Relaxed structures: HfSc on amorphous HfO2

The learned potential PET-MAD made the oxide and the electrode by melting and quenching. DFT then relaxed the atoms toward forces of 0.1 eV/Å.

A periodic stack of oxide and electrode (Hf68O84Sc25), relaxed in r2SCAN:
177
Lattice="10.5 0 0 0 10.5 0 0 0 25.3163" pbc="T T T"
O 10.151 10.025 0.137
Hf 5.073 0.024 0.182
Hf 6.835 6.827 0.527
O 6.963 9.422 0.628
O 2.52 6.861 1.03
O 1.062 1.996 1.057
O 10.275 7.572 1.055
O 5.308 5.583 1.385
O 4.353 9.185 1.439
O 3.206 4.194 1.583
O 0.309 4.431 1.592
O 1.657 9.673 1.648
O 5.728 0.87 2.022
O 8.232 6.07 1.985
O 8.607 0.36 2.061
Hf 10.213 9.351 2.163
Hf 10.169 6.099 2.417
O 6.386 7.654 2.484
Hf 2.987 8.297 2.506
Hf 1.732 3.235 2.593
Hf 6.791 9.614 2.735
Hf 4.351 5.026 3.094
O 8.686 8.451 3.233
O 2.74 1.604 3.277
O 0.931 7.523 3.349
Hf 4.691 1.375 3.744
O 5.18 3.313 3.7
O 3.961 6.935 3.747
Hf 8.945 1.478 3.76
Hf 7.605 6.814 3.886
O 10.479 10.495 3.886
O 0.219 2.747 3.966
O 2.47 4.511 4.082
O 5.248 9.904 4.095
O 7.953 3.155 4.246
O 9.322 5.564 4.273
O 2.532 9.401 4.284
O 7.686 0.064 4.485
O 6.06 5.543 4.551
Hf 1.768 0.9 5.002
O 6.681 8.003 5.327
Hf 1.397 8.111 5.277
Hf 9.599 3.856 5.375
O 5.778 1.652 5.603
Hf 6.307 3.687 5.601
Hf 4.902 6.956 5.728
O 9.882 7.86 5.669
O 9.45 1.533 5.811
Hf 9.261 9.789 5.853
O 2.679 6.73 6.003
Hf 5.921 10.036 6.031
O 4.319 4.01 6.171
O 0.851 9.982 6.208
O 2.043 2.468 6.26
Hf 2.309 4.548 6.278
O 0.256 4.914 6.697
O 8.147 3.722 6.826
Sc 4.077 1.929 6.917
O 4.853 8.491 7.144
O 7.66 10.261 7.094
Sc 9.805 7.022 7.523
Sc 8.459 1.675 7.633
Sc 2.897 7.265 8.09
Hf 4.573 4.66 8.259
Hf 0.884 9.939 8.254
Hf 7.329 4.355 8.746
Hf 5.976 7.28 8.687
Sc 10.417 4.363 8.783
Sc 4.42 10.05 8.885
Hf 1.962 2.299 9.049
Hf 8.468 9.449 8.985
Hf 9.944 1.303 10.238
Hf 8.527 6.624 10.206
Sc 0.796 7.681 10.295
Hf 2.421 5.095 10.376
Sc 7.092 1.495 10.703
Hf 4.278 2.729 10.688
Hf 3.85 7.669 10.973
Hf 5.754 5.406 11.096
Sc 2.113 10.494 11.097
Hf 6.538 8.967 11.153
Sc 8.869 4.06 11.561
Sc 1.458 2.764 12.152
Hf 9.539 9.368 12.183
Sc 4.579 0.312 12.791
Hf 7.843 6.868 13
Hf 1.912 8.229 12.993
Hf 0.375 5.771 13.141
Sc 6.083 3.157 13.216
Hf 3.403 5.083 13.28
Sc 9.058 1.731 13.529
Sc 4.907 7.87 13.938
Hf 1.118 0.051 14.522
Sc 7.103 9.887 14.461
Hf 3.354 2.308 14.688
Sc 8.546 4.651 14.921
Hf 9.825 8.106 14.994
Sc 0.783 3.428 15.226
Sc 5.779 5.518 15.427
Hf 2.309 7.166 15.431
Hf 3.946 10.087 15.771
Sc 6.187 2.27 16.155
Hf 9.237 0.224 16.526
Hf 3.146 4.569 16.677
Sc 1.835 1.345 17.105
Sc 0.19 5.84 17.081
Sc 7.507 7.999 17.139
Hf 1.151 9.072 17.282
Sc 4.493 7.604 17.532
O 6.149 2.257 18.129
Sc 6.441 5.132 18.425
O 8.234 10.479 18.353
O 6.024 8.754 18.47
Hf 4.182 2.675 18.625
Hf 6.138 0.266 18.85
O 0.014 5.13 18.967
O 7.525 6.909 19.014
O 2.328 1.749 19.131
O 2.794 4.344 19.101
O 4.963 6.53 19.229
Hf 0.924 3.329 19.315
O 1.405 9.569 19.576
Hf 9.831 10.306 19.57
O 7.949 4.425 19.81
O 10.062 1.822 19.984
O 5.25 4.001 19.986
Hf 9.096 6.14 20.016
Hf 3.192 0.151 20.309
O 6.942 1.259 20.449
Hf 6.21 7.878 20.405
O 9.772 8.184 20.36
Hf 3.788 5.478 20.53
O 5.12 9.871 20.578
Hf 6.857 3.186 20.931
O 2.011 6.351 21.039
Hf 1.193 8.162 21.149
O 7.453 9.364 21.161
O 0.998 3.384 21.357
O 7.812 6.899 21.654
O 4.82 7.054 21.7
O 2.882 9.011 21.696
O 10.096 10.356 21.701
O 10.082 5.8 21.757
O 3.036 1.332 21.855
Hf 10.104 1.92 22.095
O 3.368 4.329 22.117
Hf 6.549 0.392 22.317
O 8.082 2.009 22.484
O 5.544 2.3 22.496
O 7.192 4.414 22.517
Hf 8.869 8.635 22.457
Hf 1.308 4.985 22.631
O 0.324 8.089 22.991
Hf 3.614 2.629 23.234
O 9.869 3.748 23.225
Hf 3.985 8.11 23.25
Hf 8.642 5.662 23.277
O 5.206 9.707 23.531
O 8.071 10.113 23.497
O 2.634 6.461 23.743
O 0.62 1.537 23.843
Hf 6.87 3.247 24.156
O 8.218 7.43 24.175
O 2.087 3.819 24.267
O 0.153 5.685 24.385
O 2.436 9.076 24.422
O 4.922 3.819 24.51
O 5.101 6.975 24.629
O 6.488 1.273 24.657
O 3.486 1.186 24.872
Hf 1.13 7.486 24.859
O 7.521 5.03 24.954
Hf 0.12 3.358 25.074
Hf 1.601 0.349 25.199
Hf 8.321 0.458 25.313
O 8.719 2.468 25.302
Hf 3.808 5.378 25.27

A periodic stack of oxide and electrode (Hf68O84Sc25), relaxed in r2SCAN:
177
Lattice="10.5 0 0 0 10.5 0 0 0 25.1628" pbc="T T T"
O 9.742 7.753 0.032
O 4.255 1.655 0.105
O 0.413 4.28 0.359
Hf 7.679 0.53 0.49
O 4.435 4.645 0.568
O 6.377 2.108 1.167
Hf 2.764 8.041 1.205
O 9.651 9.925 1.177
O 1.17 6.653 1.371
O 2.344 0.981 1.481
O 4.203 9.587 1.564
O 8.869 1.88 1.68
O 7.188 6.801 1.671
Hf 5.872 8.373 1.674
Hf 0.341 0.994 1.949
O 4.278 6.967 2
Hf 4.302 1.179 2.149
Hf 10.166 8.101 2.241
O 6.909 10.11 2.155
Hf 0.498 4.874 2.38
O 1.497 9.042 2.423
Hf 4.433 4.982 2.493
O 6.367 4.355 2.636
O 9.429 6.107 2.553
O 0.759 2.859 2.686
O 3.797 3.025 2.932
Hf 7.442 2.56 3.021
O 2.412 5.151 3.234
Hf 7.463 5.906 3.505
O 5.832 1.278 3.744
O 6.18 8.112 3.729
O 8.86 8.639 3.657
O 0.387 0.311 3.858
O 3.161 0.733 4.014
O 8.35 4.081 4.067
Hf 7.378 9.946 4.146
Hf 2.109 3.008 4.212
O 8.388 1.242 4.291
O 0.62 7.647 4.324
O 3.077 7.767 4.323
O 5.33 5.833 4.502
O 0.482 4.588 4.572
Hf 1.912 9.507 4.567
Hf 1.954 6.11 5.132
O 8.414 6.485 5.209
Hf 4.824 7.869 5.348
Hf 4.643 0.81 5.5
O 5.958 9.721 5.607
Hf 9.966 0.959 5.674
O 1.335 1.956 5.725
O 2.893 4.165 5.723
Hf 9.632 7.996 5.73
O 8.522 9.773 5.926
Hf 9.139 4.657 6.003
O 3.457 9.604 6.066
O 5.164 2.634 6.182
Hf 4.976 4.675 6.224
O 0.592 9.599 6.19
O 9.329 2.695 6.488
O 7.1 4.58 6.501
O 0.329 6.269 6.472
O 3.551 6.513 6.502
Sc 2.3 2.753 7.412
Sc 7.031 9.861 7.46
Hf 5.366 2.005 8.233
Hf 3.577 10.222 8.168
Sc 0.748 6.162 8.443
Sc 0.234 9.729 8.39
Sc 9.256 2.39 8.509
Hf 6.746 5.061 8.471
Sc 4.221 6.939 8.451
Sc 8.187 7.707 9.307
Hf 4.093 4.069 9.887
Hf 1.47 1.501 10.143
Hf 9.057 4.882 10.088
Hf 8.033 0.189 10.287
Hf 2.459 8.949 10.337
Hf 5.506 9.041 10.525
Sc 0.087 7.296 11.004
Hf 4.335 1.23 11.112
Hf 6.688 3.021 11.063
Hf 1.281 4.358 11.314
Sc 6.248 5.991 11.308
Hf 9.527 2.405 11.97
Hf 0.075 10.053 12.047
Sc 3.3 6.604 12.165
Hf 7.944 8.407 12.397
Hf 4.27 3.727 12.881
Hf 6.94 0.672 12.987
Sc 9.066 5.48 12.953
Sc 3.275 9.614 13.071
Hf 1.766 1.991 13.174
Sc 0.737 7.574 13.849
Hf 7.199 3.353 14.222
Sc 5.903 6.088 14.398
Hf 9.71 0.868 14.651
Hf 0.684 4.538 14.81
Sc 5.748 9.038 14.806
Sc 4.422 1.417 15.041
Sc 8.8 8.639 15.308
Sc 3.294 7.294 15.53
Hf 1.563 9.776 15.515
Sc 3.497 4.28 15.728
Hf 8.489 5.832 15.889
Hf 1.588 2.053 16.275
Sc 7.118 0.762 16.546
Sc 9.06 3.133 16.739
Hf 6.317 4.094 17.04
Hf 0.72 7.291 17.081
Sc 3.746 9.715 17.51
Sc 10.15 10.344 17.644
Sc 5.994 7.13 17.949
Sc 0.918 4.576 18.21
Hf 3.689 2.362 18.542
O 1.636 2.557 18.465
O 7.09 0.311 18.595
O 5.652 2.953 18.763
O 9.502 3.518 18.842
Hf 8.304 5.37 18.988
O 1.389 6.513 19.007
O 4.764 8.602 19.074
O 4.019 0.539 19.164
O 4.628 5.981 19.183
Hf 7.607 2.277 19.307
O 0.481 0.32 19.502
O 7.381 7.224 19.538
Hf 3.218 7.292 19.584
Hf 5.758 10.283 19.902
Hf 0.181 2.324 20.015
Hf 5.473 4.54 20.207
O 10.093 8.01 20.279
O 3.694 3.439 20.374
O 0.938 4.316 20.363
O 7.484 4.016 20.556
O 8.923 1.481 20.73
O 6.303 1.446 20.905
O 2.267 8.615 20.909
Hf 0.606 6.218 21.025
Hf 0.493 9.62 21.035
Hf 8.223 7.906 21.225
O 9.025 5.948 21.346
O 2.674 5.997 21.387
O 6.649 9.357 21.488
O 0.923 2.315 21.85
O 5.909 5.511 21.902
Hf 2.483 3.835 21.968
O 9.34 9.416 22.299
Hf 7.711 1.484 22.45
O 4.507 7.742 22.461
Hf 7.763 4.753 22.623
O 0.688 7.463 22.845
O 1.318 10.186 22.829
O 9.032 3.124 22.861
O 0.928 4.791 22.991
O 7.352 7.448 23.001
Hf 2.64 8.382 22.979
O 6.611 3.028 23.116
O 4.109 4.149 23.216
Hf 5.865 9.106 23.427
Hf 4.738 6.046 23.602
O 3.924 9.914 23.597
O 2.3 2.533 23.718
O 6.446 0.538 23.868
Hf 0.274 2.91 23.854
O 8.913 0.74 24.023
O 9.083 5.595 24.064
Hf 10.258 9.673 24.185
O 6.564 5.211 24.373
O 2.8 6.824 24.411
Hf 0.547 6.158 24.495
Hf 2.601 0.748 24.568
Hf 5.361 3.207 24.694
O 0.56 1.132 24.948
Hf 7.771 6.899 24.888
O 5.429 7.572 24.878
O 1.767 9.148 24.927
O 7.269 9.014 25.13

A periodic stack of oxide and electrode (Hf68O84Sc25), relaxed in r2SCAN:
177
Lattice="10.5 0 0 0 10.5 0 0 0 24.7936" pbc="T T T"
Hf 1.244 4.498 0.231
O 7.913 3.128 0.543
Hf 6.352 9.49 0.787
O 10.144 5.927 0.925
O 5.035 2.72 0.99
O 2.21 6.18 1.091
O 10.495 3.194 1.197
O 7.551 5.563 1.196
O 4.779 6.192 1.296
O 4.454 0.131 1.359
Hf 0.065 0.991 1.389
O 10.158 9.4 1.389
O 7.816 8.01 1.529
Hf 6.826 1.828 1.612
O 2.765 3.806 1.558
O 2.315 9.461 1.643
Hf 1.103 7.88 1.672
O 7.628 10.486 2.031
Hf 8.903 4.284 2.085
O 5.458 8.469 2.321
O 1.706 1.476 2.533
Hf 3.745 2.147 2.525
Hf 6.476 6.62 2.537
Hf 3.357 5.475 2.779
O 8.321 2.499 2.956
Hf 3.81 9.324 3.027
Hf 8.826 9.123 3.115
O 2.705 7.582 3.197
O 5.676 1.552 3.285
O 10.027 0.491 3.433
O 10.499 7.781 3.384
O 7.244 4.94 3.635
O 4.234 3.744 3.732
O 9.779 4.83 3.811
O 3.519 0.623 4.012
O 4.963 6.181 4.046
O 7.658 7.596 3.981
O 1.929 5.41 4.16
Hf 1.37 0.731 4.465
O 7.703 10.273 4.686
Hf 8.671 1.627 4.807
Hf 5.803 4.277 4.943
O 4.941 9.13 4.854
Hf 5.651 0.513 5.081
Hf 8.582 6.187 5.1
Hf 1.394 7.386 5.06
O 1.814 9.409 5.104
Hf 0.727 4.179 5.222
O 1.964 2.466 5.27
O 6.79 2.496 5.384
O 9.687 3.005 5.848
Hf 5.075 7.419 5.845
O 0.017 6.008 5.929
O 10.205 0.485 5.986
O 6.625 5.949 6.007
O 3.181 7.075 6.194
O 4.587 1.267 6.634
Sc 8.437 9.491 6.562
O 4.92 3.925 6.787
Hf 3.167 2.821 7.015
O 1.781 4.332 6.967
Sc 1.031 9.696 7.152
Sc 9.706 1.778 7.645
Hf 6.573 2.105 7.561
Hf 10.057 7.101 7.68
Hf 7.158 6.756 7.956
Sc 2.694 7.108 8.243
Sc 4.183 0.341 8.621
Sc 5.305 4.693 8.745
Sc 1.04 4.351 8.802
Sc 6.78 9.646 9.189
Hf 9.863 9.375 9.513
Sc 8.335 4.251 9.642
Sc 1.547 1.321 9.758
Sc 3.48 3.494 10.522
Hf 6.189 2.077 10.553
Sc 0.421 6.626 10.581
Hf 5.028 7.324 10.598
Hf 7.991 7.205 10.73
Sc 9.125 1.375 10.876
Sc 2.27 9.041 10.875
Hf 0.819 3.614 11.844
Hf 3.977 0.748 11.938
Hf 2.739 5.947 12.349
Sc 6.675 9.789 12.257
Sc 5.769 4.82 12.359
Sc 9.804 9.005 12.462
Hf 8.521 3.634 12.628
Hf 1.168 0.876 13.098
Hf 10.372 5.988 13.623
Hf 7.536 7.129 13.618
Hf 3.195 3.211 13.704
Hf 6.076 2.013 13.785
Hf 2.025 8.506 13.992
Hf 4.721 7.237 14.306
Sc 8.833 0.997 14.644
Hf 3.754 0.359 14.803
Hf 0.409 3.303 14.902
Hf 7.774 4.321 15.123
Hf 9.562 8.366 15.301
Hf 6.495 9.496 15.255
Sc 2.206 5.933 15.875
Hf 1.046 0.055 16.121
Sc 4.925 4.308 16.299
Hf 6.977 6.946 16.538
Sc 9.855 5.629 16.706
Hf 2.61 2.452 16.911
Sc 3.812 8.834 16.928
Sc 6.117 1.181 17.339
O 4.693 2.603 17.597
Sc 9.445 2.616 17.64
Sc 8.993 10.086 17.836
O 1.058 6.262 17.905
O 0.65 9.754 18.115
O 7.438 2.871 18.534
O 9.688 4.477 18.648
O 6.768 6.832 18.625
O 3.331 7.899 18.69
Hf 1.32 4.467 18.825
Hf 7.633 4.902 18.848
Hf 4.683 6.307 18.793
O 7.104 0.086 18.965
Hf 0.338 7.856 19.046
O 2.473 2.621 19.092
Hf 1.267 0.856 19.321
O 9.601 1.276 19.332
O 8.991 8.547 19.266
Hf 4.36 3.479 19.419
Hf 7.025 8.611 19.558
O 3.238 0.104 19.721
O 3.097 5.248 19.891
Hf 7.582 1.694 20.214
O 5.761 4.89 20.166
O 5.513 1.923 20.361
O 1.387 8.895 20.423
O 5.303 7.675 20.545
Hf 3.439 8.774 20.572
O 8.124 5.797 20.703
O 0.863 4.152 20.854
O 0.185 6.787 20.917
O 1.71 1.486 21.318
Hf 3.813 1.167 21.413
O 7.905 3.402 21.428
O 7.604 8.824 21.534
O 4.983 9.932 21.551
O 3.768 3.358 21.722
Hf 9.759 5.056 21.759
Hf 2.446 4.976 21.863
Hf 6.624 5.047 21.999
O 2.882 7.064 22.013
O 7.967 0.888 22.055
O 0.053 10.091 22.347
Hf 1.047 8.173 22.409
Hf 5.883 8.39 22.457
O 2.681 9.673 22.469
Hf 0.664 1.619 22.994
O 9.846 3.155 22.964
O 5.516 6.456 23.038
Hf 8.774 9.82 23.092
O 6.073 3.491 23.245
O 0.81 5.532 23.158
O 8.28 5.505 23.249
Hf 7.953 2.442 23.446
O 3.947 1.21 23.496
O 9.807 7.99 23.544
O 1.951 3.075 23.71
O 3.382 5.007 23.795
Hf 4.211 3.127 23.982
O 7.311 8.55 24.007
O 9.418 0.971 24.294
O 4.742 8.707 24.264
Hf 3.775 6.821 24.437
O 2.049 8.124 24.358
Hf 3.071 10.055 24.496
O 6.775 0.777 24.557
O 1.431 0.728 24.699
Hf 8.617 6.827 24.734

A periodic stack of oxide and electrode (Hf68O84Sc25), relaxed in r2SCAN:
177
Lattice="10.5 0 0 0 10.5 0 0 0 25.3368" pbc="T T T"
Hf 5.973 4.508 0.079
O 4.795 0.259 0.236
O 9.289 8.945 0.2
Hf 3.436 1.876 0.394
Hf 3.767 7.084 0.466
Hf 7.899 7.281 0.473
O 1.497 1.3 0.735
O 5.797 7.764 1.04
O 7.313 0.11 1.242
O 9.086 2.993 1.191
O 2.089 6.348 1.434
O 7.402 5.438 1.497
O 4.622 5.463 1.505
O 9.749 6.697 1.516
O 3.546 8.699 1.72
O 0.888 9.509 1.729
O 5.945 3.072 1.757
Hf 5.459 9.585 1.807
O 3.271 3.047 1.985
Hf 7.661 1.984 2.126
Hf 9.404 9.549 2.147
Hf 9.386 4.813 2.256
O 0.738 3.869 2.461
O 3.926 0.653 2.563
O 7.962 8.243 2.589
Hf 2.859 4.917 2.688
O 9.148 0.805 3.023
Hf 2.418 9.894 2.979
Hf 5.995 5.006 3.2
O 7.92 3.741 3.371
Hf 4.674 2.41 3.594
O 6.622 1.414 3.848
O 5.463 9.307 3.839
O 1.351 0.917 4.035
O 9.355 5.819 4.07
O 3.996 5.984 4.077
O 9.988 9.041 4.149
Hf 1.201 2.95 4.195
O 6.489 6.686 4.316
O 1.475 5.227 4.406
O 3.155 3.41 4.482
Hf 8.344 7.549 4.509
O 2.703 8.615 4.517
Hf 9.906 0.539 4.933
O 9.854 2.608 4.897
O 5.848 3.76 4.871
Hf 4.776 7.7 4.968
Hf 7.7 2.911 5.336
Hf 6.201 0.071 5.471
O 4.591 1.348 5.583
Hf 1.095 8.319 5.816
O 7.373 8.72 5.846
O 8.183 0.86 5.947
Hf 3.101 5.039 5.875
Hf 10.412 5.245 5.893
O 9.794 7.255 6.144
O 8.55 4.493 6.246
O 1.345 3.689 6.302
O 0.416 10.16 6.395
O 4.946 9.108 6.511
O 4.556 6.364 6.565
O 1.759 6.49 6.566
Hf 5.172 2.525 7.244
Sc 2.069 2.708 7.929
Hf 6.686 8.624 7.894
Hf 7.598 1.069 8.088
Hf 3.904 10.108 8.069
Hf 8.205 4.17 8.242
Hf 5.474 5.693 8.305
Hf 9.751 7.363 8.325
Sc 2.428 7.326 8.393
Hf 0.749 10.012 8.386
Sc 0.36 4.738 9.665
Sc 9.877 1.75 10.225
Hf 6.26 3.241 10.199
Hf 7.856 6.415 10.263
Hf 5.086 7.981 10.266
Sc 3.477 5.119 10.426
Sc 8.309 9.369 10.499
Hf 2.532 9.555 10.645
Hf 5.388 0.402 10.697
Sc 2.635 2.022 10.795
Hf 0.637 7.146 11.027
Sc 8.935 4.045 12.053
Sc 5.925 5.628 12.429
Sc 0.159 9.493 12.66
Sc 7.718 1.195 12.773
Sc 1.746 4.484 12.787
Sc 3.222 7.447 12.796
Hf 4.784 2.803 12.917
Hf 6.175 8.836 13.023
Sc 3.299 0.095 13.321
Hf 0.376 1.813 13.276
Sc 9.02 6.868 13.473
Sc 7.117 3.741 14.691
Hf 10.312 4.193 14.928
Hf 4.162 5.266 15.019
Hf 8.344 9.507 14.958
Hf 5.648 0.738 15.136
Sc 1.415 6.875 15.151
Sc 2.691 2.458 15.34
Hf 6.844 6.934 15.48
Hf 4.214 8.405 15.616
Sc 1.105 10.044 15.603
Sc 8.947 1.672 16.076
Sc 9.649 7.812 17.097
Hf 5.303 3.126 17.237
Sc 8.474 4.79 17.2
Sc 6.476 9.282 17.522
Sc 3.425 0.323 17.705
Sc 2.43 4.596 17.75
Hf 5.098 6.287 17.762
O 9.349 1.615 18.043
Hf 2.445 7.811 18.156
Hf 10.489 0.092 18.748
O 0.365 8.518 18.761
O 8.217 4.317 19.135
O 5.932 2.47 19.221
Hf 8 2.32 19.39
O 0.677 5.551 19.38
O 6.187 9.248 19.542
O 2.555 3.923 19.712
O 5.782 5.871 19.713
O 3.545 0.582 19.882
O 8.711 7.598 19.944
O 8.751 0.134 20.024
Hf 4.094 2.57 20.083
Hf 3.726 5.754 20.32
O 2.381 7.584 20.296
Hf 4.262 8.964 20.301
O 9.912 2.743 20.418
Hf 7.618 5.786 20.429
Hf 0.174 7.207 20.411
O 0.795 0.529 20.568
Hf 0.771 4.14 20.858
Hf 7.606 9.116 21.003
O 7.597 1.966 21.435
O 4.578 4.003 21.632
O 9.751 5.465 21.588
O 4.383 7.134 21.72
Hf 9.633 1.246 21.81
Hf 2.318 0.824 21.94
O 2.193 5.513 21.862
O 7.298 7.249 21.876
O 2.095 2.851 21.962
O 7.26 4.569 21.989
O 3.162 9.465 22.042
O 4.519 1.437 22.122
O 5.803 9.29 22.063
O 0.579 7.96 22.163
O 8.601 10.099 22.566
Hf 6.207 2.758 22.661
Hf 2.418 7.592 22.693
O 0.612 0.564 23.07
O 9.841 3.007 23.202
Hf 5.834 7.271 23.228
Hf 3.162 4.321 23.348
Hf 8.775 4.925 23.417
Hf 4.766 10.323 23.532
O 6.503 0.977 23.756
O 2.851 0.546 24.032
O 4.196 8.288 24.112
O 4.704 5.657 24.158
O 2.307 6.075 24.232
O 9.336 6.762 24.183
O 7.314 3.506 24.265
O 4.663 3.115 24.437
O 7.07 6.003 24.396
O 6.957 8.632 24.372
Hf 7.981 10.336 24.487
O 1.575 8.365 24.606
O 2.105 3.29 24.688
Hf 0.935 10.239 24.922
O 9.649 0.867 25.098
Hf 0.129 2.747 25.131
O 10.263 4.73 25.16
Hf 0.539 6.676 25.287

A periodic stack of oxide and electrode (Hf68O84Sc25), relaxed in r2SCAN:
177
Lattice="10.5 0 0 0 10.5 0 0 0 25.3365" pbc="T T T"
Hf 5.871 4.256 0.045
Hf 7.042 7.306 0.229
Hf 1.122 1.496 0.293
O 7.767 5.408 0.384
Hf 2.194 4.535 0.551
Hf 0.051 8.698 0.665
O 9.759 2.244 0.936
Hf 7.852 1.173 0.954
O 1.415 10.215 1.09
O 5.645 1.555 1.159
O 0.025 4.777 1.288
O 9.289 10.065 1.542
O 2.054 2.701 1.632
O 1.6 7.783 1.573
O 4.139 9.596 1.61
O 5.676 4.508 2.047
O 6.944 10.034 1.983
O 2.463 5.457 2.218
O 6.93 7.369 2.228
O 9.724 7.565 2.29
O 7.676 2.646 2.435
Hf 9.57 3.39 2.738
Hf 2.427 9.265 2.798
Hf 0.826 6.299 2.919
Hf 8.354 8.882 2.975
Hf 5.522 2.687 3.07
O 4.003 1.173 3.207
Hf 5.411 10.202 3.293
Hf 6.738 5.643 3.382
O 8.744 5.104 3.508
Hf 2.378 2.311 3.633
O 1.442 0.334 3.719
O 0.796 3.711 3.808
O 3.905 3.516 4.1
O 1.596 7.881 4.076
O 4.075 8.937 4.089
O 6.34 1.279 4.308
O 9.43 1.896 4.275
O 5.021 6.069 4.396
O 6.495 3.869 4.586
O 6.658 9.179 4.607
O 9.382 9.436 4.568
O 0.527 5.889 5.036
O 7.438 6.949 5.006
Hf 0.081 0.505 5.305
Hf 5.201 7.753 5.441
Hf 7.748 2.298 5.455
O 1.686 2.044 5.61
Hf 8.998 5.897 5.64
O 9.168 3.859 5.874
Hf 4.729 4.487 5.902
Hf 0.817 3.939 6.015
Hf 1.35 7.59 6.13
Hf 8.091 8.941 6.29
O 8.476 0.479 6.359
O 3.365 7.781 6.372
O 1.003 9.584 6.441
O 2.745 4.466 6.465
O 9.699 7.63 6.539
O 4.834 2.583 6.648
O 6.248 8.25 7.206
Sc 2.928 2.112 7.314
Hf 8.762 3.972 7.99
Sc 6.657 6.128 8.049
Sc 5.905 2.674 8.325
Sc 8.593 1.012 8.42
Hf 3.886 7.609 8.382
Sc 2.212 4.989 8.531
Hf 0.971 9.993 8.489
Sc 9.8 6.8 8.589
Sc 6.563 9.069 9.188
Hf 0.574 2.489 9.268
Sc 3.697 10.298 9.886
Hf 4.926 5.098 10.172
Hf 1.655 7.734 10.419
Sc 9.314 9.176 10.607
Hf 7.679 3.809 10.672
Sc 3.288 2.67 10.752
Hf 6.332 1.205 11.046
Hf 7.619 6.546 11.164
Sc 10.468 4.83 11.3
Hf 4.64 7.91 11.343
Sc 1.255 0.125 11.525
Sc 9.248 1.844 12.034
Sc 2.891 5.449 12.514
Sc 7.029 9.117 12.639
Hf 5.484 3.509 12.762
Hf 4.285 0.633 13.097
Hf 10.085 7.3 13.068
Sc 2.426 8.513 13.331
Sc 1.599 2.329 13.5
Hf 8.485 4.742 13.671
Hf 5.808 6.269 13.756
Hf 9.734 10.083 14.061
Hf 7.071 1.11 14.345
Hf 0.804 5.035 14.939
Hf 3.574 3.933 15.15
Hf 5.157 9.182 15.203
Hf 9.647 2.424 15.379
Hf 3.371 6.796 15.453
Sc 7.899 7.854 15.616
Sc 2.035 10.388 15.617
Sc 6.574 3.821 15.739
Hf 0.426 7.869 15.945
Hf 4.599 1.236 16.221
Hf 9.973 10.467 17.076
Sc 1.776 2.622 17.192
Sc 9.058 5.334 17.219
Hf 7.107 0.511 17.471
O 7.005 4.663 17.518
Sc 5.43 6.03 17.701
Sc 2.141 5.974 17.867
Sc 3.662 8.986 17.971
O 0.119 6.442 18.503
Hf 7.432 7.891 19.043
O 6.788 1.901 19.088
O 9.114 4.204 19.08
O 10.457 10.389 19.068
O 2.372 2.381 19.207
O 5.307 7.672 19.185
Hf 0.624 8.355 19.193
Hf 7.135 3.814 19.399
O 2.602 7.629 19.357
O 7.116 9.909 19.437
O 5.194 4.664 19.547
O 1.956 4.985 19.742
Hf 1.759 0.583 19.897
O 9.171 8.383 19.939
O 3.689 10.058 19.96
Hf 10.478 5.177 20.124
Hf 3.538 3.745 20.163
Hf 5.517 0.571 20.271
O 7.449 6.162 20.28
Hf 8.946 10.337 20.547
Hf 4.076 8.056 20.744
O 10.239 1.374 20.983
O 4.62 2.22 21.104
O 1.179 9.45 21.104
O 7.358 3.668 21.393
O 0.141 6.679 21.524
O 7.295 0.781 21.645
O 5.437 9.404 21.659
O 0.531 4.144 21.773
O 2.302 1.31 22.132
Hf 6.759 5.611 22.079
O 4.992 6.685 22.116
O 3.108 4.201 22.152
O 2.68 7.491 22.283
O 8.888 9.319 22.325
Hf 0.427 2.304 22.554
Hf 1.655 5.688 22.72
Hf 7.206 2.361 23.04
O 7.289 7.521 23.022
Hf 6.975 9.611 23.033
Hf 1.718 9.773 23
Hf 9.4 7.37 23.093
Hf 3.851 2.543 23.225
O 8.447 5.419 23.178
O 5.77 3.913 23.268
O 9.177 2.811 23.38
O 5.378 1.228 23.572
O 0.466 0.65 23.885
Hf 4.126 7.382 23.855
O 0.548 8.471 23.969
O 0.156 5.832 24.089
O 3.385 9.275 24.053
O 7.668 0.485 24.388
O 1.156 3.334 24.394
O 2.76 6.027 24.453
O 3.046 1.27 24.733
O 5.799 8.867 24.672
Hf 9.337 4.382 24.781
O 5.439 6.219 24.932
O 8.827 7.963 25.031
O 7.421 2.99 25.055
O 3.928 3.698 25.083
Hf 4.604 0.119 25.291
